Relaxed point defects in HfZrSeS5 (Pm)

Each is one defect in a periodic cell, named by the atoms that it adds and removes. Nearby atoms may have rearranged, and its site needn't be the most stable one. Unless it was free, the lattice is the bulk crystal's, which may come from another functional.

Se in place of one Zr atom (Hf6S30Se7Zr5, charge +3, atomic moments summing to 0.6 μB), loosely relaxed in r2SCAN+rVV10:
48
Lattice="3.9629 0 9.0917 10.2614 0 -0.1079 0 10.9079 0" pbc="T T T"
Hf 0.079 7.275 0.139
Hf 5.098 0.021 0.17
Hf 5.101 3.616 0.17
Hf 10.381 3.656 0.172
Hf 5.151 7.269 0.161
Hf 0.12 10.889 0.277
S 9.313 5.498 1.629
S 9.316 9.054 1.639
S 4.104 1.821 1.74
S 6.183 1.81 1.696
S 9.351 1.82 1.74
S 6.224 5.429 1.673
S 1.142 5.498 1.706
S 4.144 5.458 1.719
S 1.145 9.048 1.695
S 4.145 9.089 1.726
S 6.225 9.1 1.665
S 1.172 1.818 1.769
Se 10.54 4.198 4.497
Se 10.612 7.234 4.515
Se 10.521 10.361 4.476
Se 5.414 3.668 4.717
Se 5.464 7.273 4.701
Se 5.408 10.889 4.732
S 7.637 3.66 4.882
S 7.631 10.889 4.897
S 2.355 3.775 4.953
S 2.511 7.259 5.031
S 7.685 7.271 4.97
S 2.32 10.816 4.981
Zr 6.604 1.826 6.367
Zr 6.562 5.453 6.456
Zr 11.673 9.047 6.539
Zr 6.556 9.087 6.457
Zr 11.689 5.47 6.561
Se 11.862 1.811 7.032
S 9.151 1.815 7.389
S 3.989 5.42 7.449
S 9.148 5.437 7.417
S 3.977 9.133 7.446
S 9.142 9.104 7.409
S 3.95 1.824 7.528
S 6.547 0.033 8.319
S 6.546 3.604 8.322
S 6.567 7.271 8.332
S 11.695 7.274 8.378
S 11.715 0.045 8.456
S 11.718 3.576 8.468

Se in place of one Zr atom (Hf6S30Se7Zr5, charge +1, atomic moments summing to 0.7 μB), loosely relaxed in r2SCAN+rVV10:
48
Lattice="3.9629 0 9.0917 10.2614 0 -0.1079 0 10.9079 0" pbc="T T T"
Hf 5.11 0.038 0.131
Hf 5.115 3.604 0.133
Hf 5.161 7.273 0.142
Hf 10.306 7.275 0.056
Hf 10.323 3.673 0.162
Hf 10.329 10.875 0.158
S 6.235 9.116 1.638
S 1.12 1.816 1.747
S 4.111 1.824 1.74
S 6.189 1.813 1.672
S 9.302 1.821 1.703
S 6.226 5.425 1.655
S 1.105 5.489 1.743
S 4.147 5.457 1.697
S 9.282 5.489 1.66
S 1.114 9.055 1.719
S 4.156 9.098 1.709
S 9.29 9.067 1.67
Se 10.556 3.827 4.578
Se 10.555 10.706 4.582
Se 5.424 3.637 4.73
Se 5.428 7.275 4.736
Se 10.55 7.251 4.654
Se 5.416 10.905 4.732
S 7.66 3.651 4.931
S 7.659 10.894 4.924
S 2.502 7.263 5.026
S 7.654 7.274 4.982
S 2.45 0.056 5.08
S 2.449 3.6 5.053
Zr 6.62 1.816 6.417
Zr 11.664 9.094 6.445
Zr 6.551 5.446 6.477
Zr 11.671 5.431 6.461
Zr 6.55 9.104 6.477
Se 12.056 1.791 6.783
S 9.093 1.822 7.409
S 9.124 5.444 7.404
S 9.12 9.101 7.405
S 4.043 1.825 7.538
S 3.987 5.435 7.458
S 3.981 9.114 7.455
S 6.528 0.02 8.346
S 6.525 3.618 8.344
S 6.551 7.274 8.345
S 11.68 7.272 8.31
S 11.722 0.036 8.362
S 11.72 3.592 8.367

Se in place of one Zr atom (Hf6S30Se7Zr5, charge -1, atomic moments summing to 0.7 μB), loosely relaxed in r2SCAN+rVV10:
48
Lattice="3.9629 0 9.0917 10.2614 0 -0.1079 0 10.9079 0" pbc="T T T"
Hf 10.272 7.272 0.038
Hf 5.125 0.026 0.146
Hf 5.127 3.608 0.144
Hf 10.332 3.64 0.113
Hf 5.163 7.271 0.133
Hf 10.328 10.905 0.112
S 9.27 5.464 1.636
S 9.268 9.08 1.642
S 6.193 1.812 1.697
S 9.291 1.82 1.653
S 6.237 5.442 1.655
S 1.084 5.493 1.71
S 4.158 5.466 1.722
S 1.083 9.048 1.7
S 4.154 9.08 1.725
S 6.234 9.09 1.656
S 1.106 1.813 1.794
S 4.114 1.821 1.761
Se 10.494 3.817 4.546
Se 10.491 10.726 4.548
Se 5.406 7.27 4.745
Se 10.496 7.274 4.718
Se 5.399 3.643 4.786
Se 5.396 10.901 4.786
S 7.656 0 4.981
S 7.658 3.625 4.979
S 2.468 7.269 5.003
S 7.636 7.266 4.978
S 2.395 0.113 5.085
S 2.398 3.523 5.085
Zr 11.628 5.422 6.393
Zr 11.629 9.122 6.395
Zr 6.594 1.817 6.522
Zr 6.542 5.447 6.494
Zr 6.54 9.092 6.493
Se 11.978 1.819 6.651
S 3.971 5.433 7.442
S 9.104 5.442 7.412
S 3.968 9.106 7.439
S 9.101 9.098 7.414
S 9.021 1.814 7.482
S 4.207 1.818 7.569
S 11.694 0.03 8.31
S 11.694 3.606 8.309
S 11.662 7.273 8.274
S 6.555 3.686 8.397
S 6.541 7.27 8.359
S 6.549 10.855 8.395

S in place of one Hf atom (Hf5S31Se6Zr6, charge +2, atomic moments summing to 1.3 μB), loosely relaxed in r2SCAN+rVV10:
48
Lattice="3.9629 0 9.0917 10.2614 0 -0.1079 0 10.9079 0" pbc="T T T"
Hf 10.296 3.679 0.139
Hf 10.299 7.236 0.14
Hf 5.176 3.647 0.184
Hf 5.177 7.274 0.182
Hf 4.99 0 0.262
S 6.203 1.791 1.703
S 9.328 1.894 1.674
S 6.246 5.457 1.698
S 9.288 5.454 1.713
S 9.319 8.997 1.693
S 6.199 9.116 1.707
S 4.123 1.874 1.784
S 1.109 5.457 1.759
S 4.164 5.462 1.751
S 4.119 9.043 1.786
S 1.06 2.024 1.895
S 1.049 8.9 1.896
Se 10.511 0.001 4.625
Se 5.494 0 4.748
Se 10.514 3.686 4.717
Se 10.515 7.229 4.692
Se 5.423 3.626 4.821
Se 5.426 7.309 4.807
S 7.653 3.646 5.02
S 2.498 3.667 5.015
S 2.498 7.236 5.006
S 7.656 7.269 5.018
S 2.483 10.904 4.95
S 7.714 10.901 4.983
Zr 11.635 1.839 6.34
Zr 11.635 9.064 6.334
Zr 6.622 1.782 6.522
Zr 6.553 5.466 6.548
Zr 11.663 5.461 6.489
Zr 6.626 9.126 6.527
S 3.966 9.184 7.349
S 3.964 1.728 7.354
S 9.164 1.781 7.462
S 3.979 5.456 7.47
S 9.121 5.458 7.451
S 9.168 9.132 7.459
S 11.816 10.904 8.219
S 11.706 3.595 8.305
S 11.704 7.317 8.31
S 6.527 0.004 8.411
S 6.54 3.615 8.392
S 6.536 7.303 8.397
S 13.94 10.907 8.436

S in place of one Hf atom (Hf5S31Se6Zr6, charge +4), loosely relaxed in r2SCAN+rVV10:
48
Lattice="3.9629 0 9.0917 10.2614 0 -0.1079 0 10.9079 0" pbc="T T T"
Hf 0.079 3.622 0.031
Hf 10.306 7.199 0.095
Hf 5.162 3.639 0.169
Hf 5.167 7.291 0.217
Hf 4.987 0.007 0.259
S 9.314 8.988 1.55
S 6.202 1.802 1.684
S 9.332 5.317 1.712
S 6.225 5.442 1.705
S 4.146 5.455 1.719
S 6.161 9.137 1.734
S 4.127 1.878 1.777
S 9.459 2.204 1.836
S 4.079 9.059 1.762
S 1.09 5.217 1.876
S 1.141 2.48 1.981
S 11.131 8.566 2.28
Se 10.596 7.391 4.28
Se 10.505 0.046 4.624
Se 5.493 0.017 4.713
Se 5.419 3.663 4.783
Se 10.514 3.785 4.821
Se 5.384 7.329 4.799
S 7.603 7.293 4.938
S 2.481 10.846 4.947
S 7.652 3.669 4.969
S 7.712 10.897 4.961
S 2.497 3.643 5.08
S 2.408 7.142 5.09
Zr 11.627 1.791 6.345
Zr 11.617 9.078 6.354
Zr 6.637 1.803 6.458
Zr 6.557 5.484 6.487
Zr 6.612 9.13 6.492
Zr 11.668 5.298 6.7
S 3.982 1.676 7.283
S 9.158 1.777 7.444
S 3.985 5.503 7.426
S 9.136 5.519 7.408
S 9.168 9.116 7.441
S 3.989 9.161 7.355
S 11.842 10.881 8.247
S 6.558 3.638 8.329
S 11.711 7.307 8.344
S 6.505 0.023 8.366
S 11.728 3.486 8.382
S 6.496 7.31 8.427
S 3.788 10.899 8.569

S in place of one Hf atom (Hf5S31Se6Zr6, charge -2), loosely relaxed in r2SCAN+rVV10:
48
Lattice="3.9629 0 9.0917 10.2614 0 -0.1079 0 10.9079 0" pbc="T T T"
Hf 5.155 0.005 0.048
Hf 10.161 3.606 0.038
Hf 5.114 3.626 0.138
Hf 0.153 7.312 0.127
Hf 5.194 7.281 0.141
S 10.286 0.011 0.367
S 10.824 1.575 1.643
S 4.035 1.815 1.631
S 9.318 5.732 1.65
S 6.308 9.1 1.594
S 6.13 1.8 1.681
S 1.051 5.207 1.714
S 6.217 5.419 1.671
S 4.134 5.481 1.706
S 4.212 9.113 1.707
S 9.798 9.356 1.667
S 9.021 2.475 1.957
S 1.364 8.465 1.973
Se 10.547 0.009 4.701
Se 5.415 3.629 4.712
Se 10.565 3.672 4.715
Se 5.409 7.251 4.708
Se 5.404 10.898 4.743
Se 10.539 7.275 4.76
S 7.642 10.896 4.925
S 2.516 0.015 5.044
S 7.641 3.63 5.004
S 2.532 3.655 5.046
S 7.635 7.246 4.969
S 2.51 7.28 5.053
Zr 6.526 1.79 6.511
Zr 11.688 1.817 6.468
Zr 6.532 5.436 6.484
Zr 11.686 5.464 6.46
Zr 6.534 9.091 6.498
Zr 11.692 9.118 6.483
S 3.972 1.862 7.446
S 9.102 1.893 7.359
S 3.987 5.453 7.444
S 9.11 5.452 7.405
S 9.116 9.013 7.363
S 4.003 9.053 7.44
S 11.511 0.023 8.229
S 11.628 3.663 8.313
S 6.596 7.237 8.34
S 11.701 7.29 8.336
S 6.702 10.886 8.263
S 6.518 3.622 8.37

S in place of one Hf atom (Hf5S31Se6Zr6, charge -4), loosely relaxed in r2SCAN+rVV10:
48
Lattice="3.9629 0 9.0917 10.2614 0 -0.1079 0 10.9079 0" pbc="T T T"
Hf 5.162 10.887 0.04
Hf 5.157 3.624 0.098
Hf 10.285 3.578 0.081
Hf 5.161 7.323 0.1
Hf 10.289 7.45 0.143
S 10.296 10.246 1.445
S 4.131 1.81 1.647
S 6.219 1.809 1.617
S 6.218 5.459 1.629
S 9.286 5.518 1.607
S 4.107 9.118 1.601
S 6.246 9.113 1.579
S 1.084 5.515 1.66
S 4.138 5.463 1.667
S 9.281 2.114 1.84
S 1.51 8.799 1.792
S 8.855 8.787 1.767
S 1.087 2.112 1.893
Se 5.386 0.004 4.708
Se 10.56 0.007 4.72
Se 5.399 3.636 4.698
Se 10.593 3.651 4.692
Se 5.413 7.274 4.683
Se 10.572 7.276 4.662
S 7.62 0.008 4.942
S 2.53 0.005 5.023
S 7.629 3.622 4.992
S 2.53 7.262 5.032
S 7.639 7.262 4.965
S 2.556 3.644 5.081
Zr 11.69 5.47 6.439
Zr 6.485 1.795 6.527
Zr 11.727 1.8 6.488
Zr 6.515 5.457 6.473
Zr 6.498 9.114 6.507
Zr 11.716 9.108 6.467
S 9.109 1.863 7.348
S 9.108 9.057 7.315
S 9.108 5.448 7.371
S 3.991 9.04 7.413
S 3.989 1.852 7.47
S 3.984 5.509 7.499
S 6.561 3.644 8.345
S 11.656 3.65 8.308
S 6.595 7.252 8.295
S 11.625 7.264 8.263
S 6.622 10.903 8.309
S 11.601 10.9 8.269

S in place of one Hf atom (Hf5S31Se6Zr6, charge +3, atomic moments summing to 0.6 μB), loosely relaxed in r2SCAN+rVV10:
48
Lattice="3.9629 0 9.0917 10.2614 0 -0.1079 0 10.9079 0" pbc="T T T"
Hf 10.341 3.63 0.136
Hf 5.163 3.648 0.179
Hf 10.299 7.195 0.155
Hf 5.165 7.297 0.199
Hf 4.988 0.018 0.26
S 9.278 9.049 1.522
S 6.204 1.813 1.696
S 9.392 1.836 1.678
S 1.127 5.391 1.739
S 9.307 5.41 1.703
S 4.161 5.468 1.738
S 6.244 5.465 1.685
S 6.16 9.141 1.732
S 4.125 1.881 1.781
S 4.077 9.065 1.757
S 1.106 2.024 1.927
S 11.105 8.697 2.259
Se 10.619 7.426 4.253
Se 5.485 0.037 4.734
Se 10.504 0.074 4.653
Se 5.438 3.668 4.794
Se 10.552 3.795 4.758
Se 5.397 7.325 4.805
S 2.479 10.872 4.949
S 7.703 0.005 4.97
S 7.668 3.668 5
S 7.615 7.285 4.959
S 2.524 3.651 5.076
S 2.426 7.157 5.068
Zr 11.623 9.08 6.336
Zr 11.639 1.819 6.354
Zr 6.631 1.813 6.49
Zr 6.55 5.48 6.52
Zr 6.611 9.134 6.496
Zr 11.685 5.309 6.687
S 3.977 1.727 7.331
S 3.979 9.156 7.339
S 9.137 5.509 7.411
S 9.171 9.133 7.435
S 9.166 1.788 7.452
S 3.985 5.457 7.479
S 11.833 10.886 8.231
S 11.695 7.319 8.317
S 6.519 0.018 8.377
S 11.725 3.514 8.392
S 6.557 3.633 8.37
S 6.517 7.33 8.41
S 3.748 10.9 8.55

S in place of one Hf atom (Hf5S31Se6Zr6, charge +1, atomic moments summing to 0.6 μB), loosely relaxed in r2SCAN+rVV10:
48
Lattice="3.9629 0 9.0917 10.2614 0 -0.1079 0 10.9079 0" pbc="T T T"
Hf 10.3 7.292 0.045
Hf 10.299 3.694 0.122
Hf 5.165 3.645 0.175
Hf 5.181 7.265 0.163
Hf 5.042 0.002 0.254
S 9.339 1.693 1.464
S 9.371 9.21 1.527
S 6.191 1.82 1.729
S 6.25 5.449 1.683
S 1.113 5.508 1.704
S 9.307 5.496 1.701
S 6.212 9.079 1.72
S 4.102 1.858 1.756
S 4.169 5.463 1.758
S 4.13 9.054 1.758
S 1.019 2.119 1.899
S 1.051 8.821 1.896
Se 10.512 3.665 4.723
Se 10.545 7.241 4.68
Se 10.556 10.905 4.653
Se 5.471 0.004 4.767
Se 5.41 3.594 4.815
Se 5.455 7.281 4.76
S 2.526 0.012 4.999
S 7.639 3.6 5.013
S 2.494 3.651 5.01
S 2.524 7.221 5.008
S 7.677 7.28 5.017
S 7.695 10.906 5.006
Zr 11.655 1.851 6.377
Zr 11.709 9.042 6.354
Zr 6.566 5.45 6.51
Zr 11.67 5.448 6.471
Zr 6.589 9.117 6.534
Zr 6.594 1.759 6.571
S 3.948 1.783 7.448
S 3.991 5.444 7.44
S 9.122 5.451 7.424
S 3.978 9.104 7.393
S 9.156 1.787 7.459
S 9.183 9.129 7.451
S 11.688 3.616 8.318
S 11.692 7.288 8.302
S 11.693 10.884 8.258
S 6.55 3.632 8.387
S 6.565 7.279 8.375
S 6.565 10.888 8.434
S 13.732 0.125 8.829

S in place of one Hf atom (Hf5S31Se6Zr6, charge -1, atomic moments summing to 0.7 μB), loosely relaxed in r2SCAN+rVV10:
48
Lattice="3.9629 0 9.0917 10.2614 0 -0.1079 0 10.9079 0" pbc="T T T"
S 10.283 0.008 -0.006
Hf 10.197 3.63 0.076
Hf 5.154 10.906 0.131
Hf 5.13 3.63 0.159
Hf 0.114 7.29 0.169
Hf 5.181 7.282 0.158
S 10.935 1.545 1.497
S 9.664 9.385 1.519
S 4.068 1.823 1.681
S 6.163 1.801 1.696
S 1.064 5.26 1.739
S 6.219 5.426 1.683
S 4.137 5.484 1.722
S 9.3 5.677 1.679
S 4.183 9.109 1.731
S 6.278 9.083 1.653
S 9.121 2.342 1.943
S 1.251 8.608 1.963
Se 5.426 0.003 4.739
Se 10.552 0.001 4.673
Se 5.429 3.634 4.723
Se 10.569 3.657 4.722
Se 5.404 7.266 4.746
Se 10.521 7.268 4.757
S 7.655 3.635 5.006
S 2.493 7.278 5.041
S 7.633 7.253 4.984
S 2.518 10.907 5.044
S 7.659 10.902 4.961
S 2.535 3.64 5.069
Zr 6.547 1.808 6.505
Zr 11.68 1.804 6.454
Zr 6.536 5.439 6.504
Zr 11.681 5.463 6.471
Zr 6.541 9.097 6.496
Zr 11.671 9.106 6.464
S 3.983 1.857 7.426
S 9.111 1.851 7.395
S 9.11 5.452 7.421
S 3.986 9.055 7.419
S 9.11 9.054 7.395
S 3.984 5.455 7.454
S 11.558 0.016 8.274
S 11.644 3.642 8.321
S 11.692 7.292 8.337
S 6.657 10.897 8.312
S 6.527 3.622 8.383
S 6.577 7.257 8.36

S in place of one Hf atom (Hf5S31Se6Zr6, charge -3, atomic moments summing to 0.7 μB), loosely relaxed in r2SCAN+rVV10:
48
Lattice="3.9629 0 9.0917 10.2614 0 -0.1079 0 10.9079 0" pbc="T T T"
Hf 5.159 0.014 0.041
Hf 10.285 3.539 0.091
Hf 5.154 3.631 0.101
Hf 5.159 7.318 0.123
Hf 10.291 7.343 0.073
S 10.329 10.171 1.381
S 6.215 1.826 1.627
S 6.216 5.46 1.64
S 9.283 5.501 1.607
S 4.132 9.137 1.636
S 6.226 9.14 1.604
S 4.128 1.829 1.65
S 1.082 5.477 1.665
S 4.136 5.468 1.676
S 1.528 8.8 1.732
S 8.859 8.836 1.709
S 9.27 2.062 1.825
S 1.08 2.06 1.906
Se 5.39 0.016 4.728
Se 10.557 0.018 4.699
Se 5.405 3.648 4.695
Se 10.585 3.656 4.688
Se 5.412 7.278 4.701
Se 10.572 7.294 4.666
S 2.526 0.009 5.03
S 7.623 0.013 4.958
S 7.634 3.635 4.983
S 2.532 7.277 5.041
S 7.636 7.274 4.976
S 2.547 3.646 5.068
Zr 11.692 5.462 6.434
Zr 6.494 1.819 6.524
Zr 11.72 1.817 6.482
Zr 6.516 5.449 6.471
Zr 6.502 9.12 6.516
Zr 11.71 9.125 6.475
S 9.111 1.878 7.344
S 9.109 9.058 7.34
S 9.108 5.467 7.378
S 3.987 9.042 7.444
S 3.986 1.842 7.467
S 3.981 5.466 7.481
S 6.622 0.011 8.311
S 11.596 0.013 8.267
S 11.66 3.656 8.309
S 6.573 7.256 8.316
S 11.646 7.268 8.28
S 6.558 3.653 8.351

S in place of one Zr atom (Hf6S31Se6Zr5, charge +2), loosely relaxed in r2SCAN+rVV10:
48
Lattice="3.9629 0 9.0917 10.2614 0 -0.1079 0 10.9079 0" pbc="T T T"
Hf 10.306 7.264 0.029
Hf 5.067 0.024 0.134
Hf 5.067 3.589 0.13
Hf 5.143 7.262 0.137
Hf 10.347 3.663 0.171
Hf 10.349 10.874 0.176
S 6.214 5.4 1.636
S 9.29 5.486 1.64
S 6.218 9.109 1.631
S 9.295 9.055 1.644
S 4.076 1.811 1.729
S 6.152 1.802 1.676
S 9.324 1.818 1.741
S 4.133 5.445 1.696
S 1.114 5.489 1.709
S 1.121 9.035 1.691
S 4.137 9.083 1.709
S 1.141 1.813 1.76
Se 10.58 7.267 4.544
Se 10.536 4.036 4.558
Se 10.53 10.481 4.551
Se 5.405 3.646 4.72
Se 5.434 7.26 4.705
Se 5.393 10.885 4.73
S 7.643 3.661 4.879
S 7.634 10.857 4.875
S 2.396 3.724 5.017
S 2.49 7.259 5.011
S 7.658 7.259 4.962
S 2.389 10.801 5.021
Zr 6.646 1.811 6.347
Zr 6.541 5.442 6.453
Zr 11.677 5.444 6.497
Zr 6.537 9.079 6.453
Zr 11.671 9.075 6.498
S 11.973 1.804 7.135
S 9.134 1.806 7.377
S 3.971 5.409 7.448
S 9.126 5.427 7.403
S 9.121 9.096 7.404
S 3.874 1.814 7.529
S 3.967 9.124 7.451
S 6.506 0.036 8.305
S 6.504 3.583 8.308
S 6.542 7.262 8.324
S 11.676 7.26 8.345
S 11.71 0.101 8.422
S 11.706 3.514 8.419

S in place of one Zr atom (Hf6S31Se6Zr5, charge +4), loosely relaxed in r2SCAN+rVV10:
48
Lattice="3.9629 0 9.0917 10.2614 0 -0.1079 0 10.9079 0" pbc="T T T"
Hf 5.111 0.031 0.116
Hf 5.126 3.582 0.123
Hf 10.282 7.278 0.094
Hf 10.251 3.657 0.21
Hf 5.168 7.272 0.159
Hf 10.344 10.866 0.167
S 4.131 5.43 1.647
S 6.218 5.407 1.602
S 6.279 9.14 1.596
S 4.108 1.804 1.715
S 6.191 1.793 1.655
S 9.287 1.773 1.729
S 1.09 5.48 1.717
S 9.26 5.499 1.669
S 1.128 9.063 1.711
S 4.197 9.102 1.74
S 9.303 9.085 1.692
S 1.109 1.805 1.756
Se 5.398 6.874 4.502
Se 10.561 7.044 4.484
Se 5.287 4.238 4.579
Se 10.483 4.256 4.586
Se 10.59 10.571 4.568
S 7.411 3.784 4.824
Se 5.461 10.864 4.764
S 2.315 3.859 4.903
S 7.529 7.161 4.907
S 7.702 10.812 4.921
S 2.448 7.173 4.97
S 2.423 0.058 5.156
Zr 11.669 9.001 6.428
Zr 6.756 1.706 6.48
Zr 6.55 9.09 6.544
Zr 6.525 5.42 6.743
Zr 11.67 5.379 6.672
S 12.166 1.582 6.867
S 9.131 1.81 7.325
S 9.094 5.44 7.419
S 3.993 9.082 7.424
S 9.118 9.068 7.377
S 3.95 1.868 7.477
S 3.97 5.436 7.511
S 11.756 0.06 8.291
S 6.47 3.488 8.367
S 11.699 3.506 8.408
S 6.541 7.324 8.411
S 11.674 7.321 8.358
S 6.542 10.902 8.365

S in place of one Zr atom (Hf6S31Se6Zr5, charge -2), loosely relaxed in r2SCAN+rVV10:
48
Lattice="3.9629 0 9.0917 10.2614 0 -0.1079 0 10.9079 0" pbc="T T T"
Hf 5.194 0.018 0.148
Hf 10.253 0.024 0.068
Hf 5.195 3.601 0.147
Hf 10.254 3.599 0.069
Hf 10.278 7.262 0.115
Hf 5.168 7.264 0.206
S 1.115 1.812 1.687
S 6.25 1.803 1.69
S 9.3 1.812 1.722
S 4.146 5.45 1.749
S 6.224 5.436 1.721
S 1.085 5.453 1.719
S 9.272 5.458 1.675
S 1.078 9.07 1.723
S 4.141 9.089 1.745
S 6.22 9.076 1.728
S 9.265 9.079 1.661
S 4.169 1.814 1.785
Se 10.568 3.849 4.555
Se 10.561 10.666 4.555
Se 5.417 0.019 4.809
Se 5.425 3.609 4.806
S 2.507 4.07 4.816
Se 5.393 7.268 4.798
Se 10.579 7.265 4.759
S 2.499 10.437 4.805
S 11.61 1.799 4.993
S 7.649 3.618 5.046
S 7.635 7.261 5.022
S 7.644 10.902 5.042
S 2.5 7.254 5.226
Zr 6.54 5.44 6.541
Zr 6.54 9.089 6.542
Zr 6.536 1.809 6.626
Zr 11.671 5.366 6.61
Zr 11.668 9.155 6.612
S 4.024 1.811 7.477
S 9.047 1.806 7.463
S 3.996 5.445 7.494
S 9.098 5.456 7.456
S 3.993 9.078 7.495
S 9.097 9.07 7.459
S 11.676 0.001 8.35
S 11.678 3.619 8.356
S 6.549 3.672 8.429
S 6.546 7.264 8.404
S 11.669 7.261 8.393
S 6.545 10.856 8.43

S in place of one Zr atom (Hf6S31Se6Zr5, charge -4), loosely relaxed in r2SCAN+rVV10:
48
Lattice="3.9629 0 9.0917 10.2614 0 -0.1079 0 10.9079 0" pbc="T T T"
Hf 5.195 0.033 0.149
Hf 10.217 0.051 0.121
Hf 10.243 3.64 0.132
Hf 5.199 7.284 0.11
Hf 10.231 7.297 0.078
Hf 5.197 3.629 0.162
S 6.223 1.828 1.731
S 9.252 1.861 1.731
S 1.061 5.5 1.743
S 4.154 5.496 1.712
S 6.231 5.487 1.7
S 9.25 5.523 1.697
S 4.117 9.023 1.651
S 1.051 9.065 1.721
S 6.193 9.077 1.722
S 9.242 9.097 1.684
S 1.066 1.822 1.809
S 4.146 1.823 1.791
S 2.844 10.111 4.337
S 2.5 4.098 4.66
Se 10.601 7.306 4.722
Se 10.235 0.178 4.766
Se 5.357 7.263 4.792
Se 5.366 10.852 4.806
Se 10.627 3.547 4.856
Se 5.232 3.581 4.908
S 7.59 3.686 4.975
S 7.615 7.307 5.015
S 7.64 0.101 5.121
S 12.303 0.762 5.289
S 2.509 7.245 5.269
Zr 11.717 9.354 6.333
Zr 11.668 5.33 6.509
Zr 6.507 5.437 6.51
Zr 6.526 9.141 6.527
Zr 6.524 1.849 6.613
S 9.089 5.44 7.424
S 9.101 9.116 7.424
S 9.03 1.851 7.509
S 3.98 5.445 7.508
S 3.983 9.157 7.49
S 4.043 1.85 7.566
S 11.66 7.349 8.257
S 11.695 3.67 8.404
S 6.527 7.28 8.369
S 6.533 10.894 8.448
S 11.657 10.893 8.427
S 6.541 3.706 8.451

S in place of one Zr atom (Hf6S31Se6Zr5, charge +3, atomic moments summing to 0.6 μB), loosely relaxed in r2SCAN+rVV10:
48
Lattice="3.9629 0 9.0917 10.2614 0 -0.1079 0 10.9079 0" pbc="T T T"
Hf 10.313 7.264 0.028
Hf 5.065 0.024 0.146
Hf 5.065 3.594 0.142
Hf 5.137 7.26 0.142
Hf 10.356 3.656 0.186
Hf 10.359 10.873 0.183
S 6.207 5.405 1.644
S 9.29 5.488 1.645
S 9.295 9.045 1.648
S 6.212 9.106 1.638
S 4.075 1.813 1.731
S 6.151 1.805 1.685
S 4.127 5.445 1.698
S 1.12 5.496 1.714
S 1.126 9.033 1.697
S 4.131 9.08 1.708
S 1.152 1.81 1.768
S 9.332 1.811 1.75
Se 10.567 4.065 4.502
Se 10.586 7.268 4.535
Se 10.547 10.433 4.496
Se 5.422 3.64 4.706
Se 5.442 7.265 4.692
Se 5.412 10.893 4.715
S 7.643 3.669 4.876
S 7.634 10.855 4.881
S 2.39 3.767 4.952
S 2.492 7.264 5.011
S 7.662 7.263 4.963
S 2.365 10.759 4.953
Zr 6.65 1.814 6.351
Zr 6.541 5.446 6.448
Zr 11.671 5.461 6.513
Zr 6.536 9.08 6.451
Zr 11.661 9.054 6.52
S 11.922 1.805 7.205
S 9.147 1.805 7.374
S 3.96 5.406 7.449
S 9.134 5.423 7.4
S 9.128 9.1 7.401
S 3.847 1.816 7.542
S 3.954 9.127 7.452
S 6.508 0.034 8.307
S 6.504 3.585 8.308
S 6.543 7.262 8.322
S 11.704 0.104 8.449
S 11.703 3.509 8.446
S 11.677 7.258 8.354

S in place of one Zr atom (Hf6S31Se6Zr5, charge +1, atomic moments summing to 0.6 μB), loosely relaxed in r2SCAN+rVV10:
48
Lattice="3.9629 0 9.0917 10.2614 0 -0.1079 0 10.9079 0" pbc="T T T"
Hf 10.277 7.267 0.049
Hf 5.066 0.058 0.086
Hf 5.104 3.609 0.124
Hf 5.145 7.272 0.113
Hf 10.249 3.684 0.189
Hf 10.339 10.858 0.163
S 6.162 1.802 1.647
S 6.191 5.444 1.647
S 6.237 9.142 1.575
S 1.099 1.816 1.736
S 4.085 1.823 1.728
S 9.283 1.786 1.708
S 4.111 5.463 1.676
S 9.249 5.504 1.689
S 1.109 9.034 1.717
S 4.159 9.102 1.684
S 9.285 9.066 1.684
S 1.075 5.497 1.753
Se 10.601 3.645 4.616
Se 10.61 10.755 4.593
Se 5.425 0.002 4.725
Se 5.421 3.61 4.72
Se 10.518 7.171 4.659
Se 5.402 7.261 4.729
S 7.652 3.682 4.923
S 7.672 10.872 4.917
S 2.475 3.672 5.014
S 2.484 7.231 4.994
S 7.629 7.265 4.97
S 2.454 0.107 5.208
Zr 6.645 1.812 6.405
Zr 11.642 9.016 6.375
Zr 6.518 5.442 6.477
Zr 11.65 5.391 6.46
Zr 6.536 9.095 6.461
S 12.171 1.61 6.915
S 9.087 1.836 7.386
S 9.092 5.431 7.394
S 9.107 9.101 7.376
S 3.956 5.427 7.471
S 3.96 9.107 7.451
S 3.947 1.849 7.551
S 6.503 0.019 8.333
S 11.739 0.064 8.303
S 6.465 3.593 8.329
S 6.527 7.271 8.334
S 11.661 7.271 8.294
S 11.692 3.591 8.378

S in place of one Zr atom (Hf6S31Se6Zr5, charge +5, atomic moments summing to 0.6 μB), loosely relaxed in r2SCAN+rVV10:
48
Lattice="3.9629 0 9.0917 10.2614 0 -0.1079 0 10.9079 0" pbc="T T T"
Hf 5.109 0.007 0.143
Hf 5.088 3.566 0.132
Hf 5.173 7.281 0.126
Hf 10.292 7.272 0.078
Hf 10.323 3.628 0.229
Hf 10.337 10.89 0.182
S 4.149 5.444 1.643
S 6.236 5.405 1.573
S 6.25 9.112 1.629
S 4.089 1.789 1.724
S 6.171 1.791 1.679
S 1.112 5.494 1.727
S 9.277 5.482 1.67
S 1.113 9.062 1.735
S 4.164 9.08 1.718
S 9.279 9.072 1.668
S 1.143 1.791 1.789
S 9.32 1.788 1.772
Se 10.62 10.531 4.441
Se 10.501 4.21 4.537
Se 5.38 6.83 4.494
Se 10.529 7.025 4.511
Se 5.32 4.208 4.556
Se 5.475 0.017 4.762
S 7.446 3.792 4.819
S 2.326 3.866 4.879
S 2.424 7.178 4.946
S 7.502 7.165 4.883
S 7.695 10.805 4.911
S 2.419 10.819 5.009
Zr 11.675 9.04 6.434
Zr 6.803 1.72 6.473
Zr 6.54 9.12 6.541
Zr 11.676 5.439 6.588
Zr 6.526 5.444 6.722
S 12.026 1.793 7.166
S 9.181 1.801 7.329
S 9.11 5.426 7.408
S 3.982 9.098 7.432
S 9.129 9.088 7.352
S 3.889 1.847 7.521
S 3.965 5.405 7.513
S 11.688 7.317 8.336
S 6.533 0.012 8.36
S 11.734 0.075 8.392
S 6.492 3.5 8.356
S 11.705 3.468 8.447
S 6.545 7.341 8.393
